Relaxed crystal structures

Y2Co17C (C2/m), relaxed in r2SCAN:
{"group": "C2/m", "cell": {"a": 9.454, "b": 8.435, "c": 6.216, "beta": 99.2}, "sites": [["Y", "4i", 0.3416, 0, 0.1477], ["Co", "2a", 0, 0, 0], ["Co", "4f", 0.25, 0.25, 0.5], ["Co", "4h", 0, 0.279, 0.5], ["Co", "4i", 0.0937, 0, 0.404], ["Co", "4i", 0.344, 0, 0.6499], ["Co", "8j", 0.0982, 0.2435, 0.1531], ["Co", "8j", 0.1438, 0.143, 0.7898], ["C", "2d", 0, 0.5, 0.5]]}

YCo12 (I4/mmm), relaxed in r2SCAN:
{"group": "I4/mmm", "cell": {"a": 8.25, "c": 4.615}, "sites": [["Y", "2a", 0, 0, 0], ["Co", "8f", 0.25, 0.25, 0.25], ["Co", "8i", 0.3603, 0, 0], ["Co", "8j", 0.2725, 0.5, 0]]}

YCo13 (Fm-3c), relaxed in r2SCAN:
{"group": "Fm-3c", "cell": {"a": 11.119}, "sites": [["Y", "8a", 0.25, 0.25, 0.25], ["Co", "8b", 0, 0, 0], ["Co", "96i", 0, 0.1786, 0.1194]]}

YFe6Co7 (R-3c), relaxed in r2SCAN:
{"group": "R-3c", "cell": {"a": 8.202, "c": 18.642}, "sites": [["Y", "6a", 0, 0, 0.25], ["Co", "6b", 0, 0, 0], ["Fe", "36f", 0.21, 0.0495, 0.1059], ["Co", "36f", 0.0579, 0.7468, 0.0213]]}

Co16C (Im-3m), relaxed in r2SCAN:
{"group": "Im-3m", "cell": {"a": 7.097}, "sites": [["C", "2a", 0, 0, 0], ["Co", "8c", 0.25, 0.25, 0.25], ["Co", "12d", 0.25, 0, 0.5], ["Co", "12e", 0.2643, 0, 0]]}

Co12Pt4C (Im-3m), relaxed in r2SCAN:
{"group": "Im-3m", "cell": {"a": 7.331}, "sites": [["C", "2a", 0, 0, 0], ["Pt", "8c", 0.25, 0.25, 0.25], ["Co", "12d", 0.25, 0, 0.5], ["Co", "12e", 0.2641, 0, 0]]}

YFe4Co8 (I4/mmm), relaxed in r2SCAN:
{"group": "I4/mmm", "cell": {"a": 8.298, "c": 4.7}, "sites": [["Y", "2a", 0, 0, 0], ["Co", "8f", 0.25, 0.25, 0.25], ["Fe", "8i", 0.3573, 0, 0], ["Co", "8j", 0.2726, 0.5, 0]]}

Y6Fe16Co7 (Fm-3m), relaxed in r2SCAN:
{"group": "Fm-3m", "cell": {"a": 11.994}, "sites": [["Y", "24e", 0.2043, 0, 0], ["Co", "4b", 0.5, 0.5, 0.5], ["Co", "24d", 0, 0.25, 0.25], ["Fe", "32f", 0.3776, 0.3776, 0.3776], ["Fe", "32f", 0.1755, 0.1755, 0.1755]]}

Y7Fe16Co6 (Fm-3m), relaxed in r2SCAN:
{"group": "Fm-3m", "cell": {"a": 12.196}, "sites": [["Y", "24e", 0.2053, 0, 0], ["Y", "4b", 0.5, 0.5, 0.5], ["Co", "24d", 0, 0.25, 0.25], ["Fe", "32f", 0.3689, 0.3689, 0.3689], ["Fe", "32f", 0.1753, 0.1753, 0.1753]]}

Y7Fe14Co8 (Fm-3m), relaxed in r2SCAN:
{"group": "Fm-3m", "cell": {"a": 12.254}, "sites": [["Y", "24e", 0.2066, 0, 0], ["Y", "4b", 0.5, 0.5, 0.5], ["Fe", "24d", 0, 0.25, 0.25], ["Fe", "32f", 0.3645, 0.3645, 0.3645], ["Co", "32f", 0.1761, 0.1761, 0.1761]]}

Y7Fe14Co8C (Fm-3m), relaxed in r2SCAN:
{"group": "Fm-3m", "cell": {"a": 12.3}, "sites": [["Y", "24e", 0.1986, 0, 0], ["Y", "4b", 0.5, 0.5, 0.5], ["Fe", "24d", 0, 0.25, 0.25], ["Fe", "32f", 0.3635, 0.3635, 0.3635], ["Co", "32f", 0.1766, 0.1766, 0.1766], ["C", "4a", 0, 0, 0]]}

Y7Fe6Co16 (Fm-3m), relaxed in r2SCAN:
{"group": "Fm-3m", "cell": {"a": 12.059}, "sites": [["Y", "24e", 0.2137, 0, 0], ["Y", "4b", 0.5, 0.5, 0.5], ["Fe", "24d", 0, 0.25, 0.25], ["Co", "32f", 0.3694, 0.3694, 0.3694], ["Co", "32f", 0.1765, 0.1765, 0.1765]]}

Y2Fe3Co14 (R-3m), relaxed in r2SCAN:
{"group": "R-3m", "cell": {"a": 8.289, "c": 12.259}, "sites": [["Y", "6c", 0, 0, 0.3394], ["Co", "6c", 0, 0, 0.0923], ["Fe", "9d", 0.5, 0, 0.5], ["Co", "18f", 0.2902, 0, 0], ["Co", "18h", 0.4988, 0.5012, 0.1582]]}
